Relaxed structures: Fm-3m NdSe(100) on P63/mmc TiSe(10-10)

5 cells of NdSe(100) on 4 of TiSe(10-10), with [031] along [2-42-3]; the film is strained by +2.6% and +1.4% in the plane and −0.3% along its normal. The learned potential PET-MAD placed the film on the substrate, for up to three pairs of terminations. DFT then relaxed up to 6 Å on each side of the interface, with the rest of the substrate held and the rest of the film rigid, and the same atoms of each slab alone.

The interface (20 Nd, 52 Se and 32 Ti atoms), relaxed in r2SCAN+rVV10:
104
Lattice="6.8294 6.7532 0 -6.8294 6.7532 0 0 0 35.84" pbc="T T F"
Se -0.001 1.687 6.511
Se -3.416 8.44 6.511
Se -0.001 8.441 6.511
Se 3.413 8.441 6.511
Ti -1.708 3.178 7.79
Ti 1.706 3.178 7.79
Ti -5.125 6.948 7.792
Ti -1.71 6.948 7.792
Ti 1.705 6.948 7.792
Ti 5.119 6.948 7.792
Ti -1.709 9.931 7.79
Ti 1.706 9.931 7.79
Se -3.416 5.065 8.376
Se -0.001 5.065 8.376
Se 3.414 5.065 8.376
Se -0.001 11.818 8.376
Se 1.703 1.69 9.701
Se -1.712 8.443 9.701
Se 1.703 8.443 9.701
Se 5.118 8.443 9.701
Ti -3.418 3.418 10.497
Ti -0.003 3.418 10.497
Ti 3.412 3.418 10.497
Ti -3.418 6.711 10.494
Ti -0.003 6.711 10.494
Ti 3.411 6.711 10.494
Ti -0.003 10.171 10.497
Ti -0.003 13.464 10.494
Se -5.124 5.067 11.504
Se -1.709 5.067 11.504
Se 1.705 5.067 11.504
Se 5.12 5.067 11.504
Se -0.004 1.706 12.548
Se -3.438 8.43 12.549
Se 3.43 8.418 12.547
Se -0.004 8.459 12.553
Ti -1.734 3.384 13.496
Ti -5.17 6.745 13.498
Ti 1.689 6.762 13.488
Ti -1.762 10.123 13.489
Ti 1.702 3.344 13.711
Ti -1.716 6.838 13.726
Ti 5.181 6.784 13.708
Ti 1.769 10.047 13.724
Se 3.414 5.088 14.437
Se -3.416 5.087 14.453
Se -0.021 5.094 14.451
Se 0.018 11.745 14.453
Se -1.695 1.847 15.611
Se 1.74 8.242 15.612
Se -5.113 8.282 15.613
Se -1.719 8.643 15.615
Ti 0.269 3.452 16.326
Ti 6.589 6.672 16.301
Ti 3.099 3.478 16.363
Ti -3.123 6.696 16.378
Ti -0.303 6.731 16.402
Ti 3.759 6.657 16.39
Ti 0.336 10.145 16.431
Ti 3.153 10.195 16.351
Se -1.709 4.763 17.513
Se -5.097 5.369 17.515
Se 1.685 5.389 17.49
Se -1.661 11.493 17.487
Nd 2.018 7.694 19.447
Nd -1.985 9.163 19.421
Nd 0.648 3.779 19.762
Nd 6.211 6.337 19.758
Nd -3.401 5.06 19.886
Se -2.049 2.28 20.164
Se -4.75 7.837 20.165
Se -0.672 6.528 20.271
Se 0.699 10.337 20.269
Se 3.432 5.05 20.354
Se 0.685 3.705 22.999
Se -3.397 5.055 23.011
Se 6.181 6.405 22.997
Se 2.07 7.751 23.014
Se -2.034 9.111 23.017
Nd -2.042 2.331 23.085
Nd -0.658 6.431 23.142
Nd -4.752 7.779 23.085
Nd 0.693 10.431 23.14
Nd 3.433 5.054 23.168
Se -2.032 2.353 26.052
Nd 0.7 3.705 26.084
Nd -3.397 5.056 26.084
Se 3.432 5.054 26.052
Se -0.666 6.405 26.052
Nd 6.164 6.406 26.084
Se -4.764 7.755 26.052
Nd 2.066 7.757 26.084
Nd -2.031 9.108 26.084
Se 0.7 10.457 26.052
Nd -2.033 2.355 28.951
Nd 3.431 5.057 28.951
Nd -0.667 6.407 28.951
Nd -4.764 7.758 28.951
Nd 0.699 10.459 28.951
Se 0.7 3.705 29.243
Se -3.397 5.056 29.243
Se 6.164 6.407 29.243
Se 2.066 7.757 29.243
Se -2.031 9.108 29.243

The strained slab of Fm-3m NdSe(100) alone (20 Nd and 20 Se atoms), relaxed in r2SCAN+rVV10:
40
Lattice="6.8294 6.7532 0 -6.8294 6.7532 0 0 0 22.4" pbc="T T F"
Se -2.026 2.355 6.621
Se 3.438 5.056 6.622
Se -0.66 6.407 6.622
Se -4.758 7.757 6.622
Se 0.705 10.459 6.621
Nd 0.705 3.705 6.957
Nd -3.392 5.055 6.957
Nd 6.17 6.407 6.957
Nd 2.072 7.758 6.957
Nd -2.026 9.108 6.957
Nd -2.026 2.353 9.674
Nd 3.438 5.054 9.675
Nd -0.66 6.404 9.674
Nd -4.757 7.755 9.675
Nd 0.708 10.456 9.674
Se 0.707 3.703 9.798
Se -3.391 5.054 9.798
Se 6.17 6.405 9.798
Se 2.072 7.755 9.798
Se -2.025 9.106 9.798
Se -2.025 2.349 12.694
Nd 0.708 3.701 12.727
Se 3.439 5.05 12.694
Nd -3.39 5.051 12.727
Se -0.659 6.4 12.694
Nd 6.171 6.402 12.727
Se -4.756 7.751 12.694
Nd 2.074 7.753 12.727
Nd -2.024 9.103 12.727
Se 0.707 10.452 12.694
Nd -2.025 2.351 15.593
Nd 3.438 5.052 15.593
Nd -0.659 6.403 15.593
Nd -4.757 7.753 15.593
Nd 0.706 10.455 15.593
Se 0.708 3.701 15.886
Se -3.39 5.052 15.886
Se 6.171 6.402 15.886
Se 2.074 7.753 15.886
Se -2.024 9.103 15.886
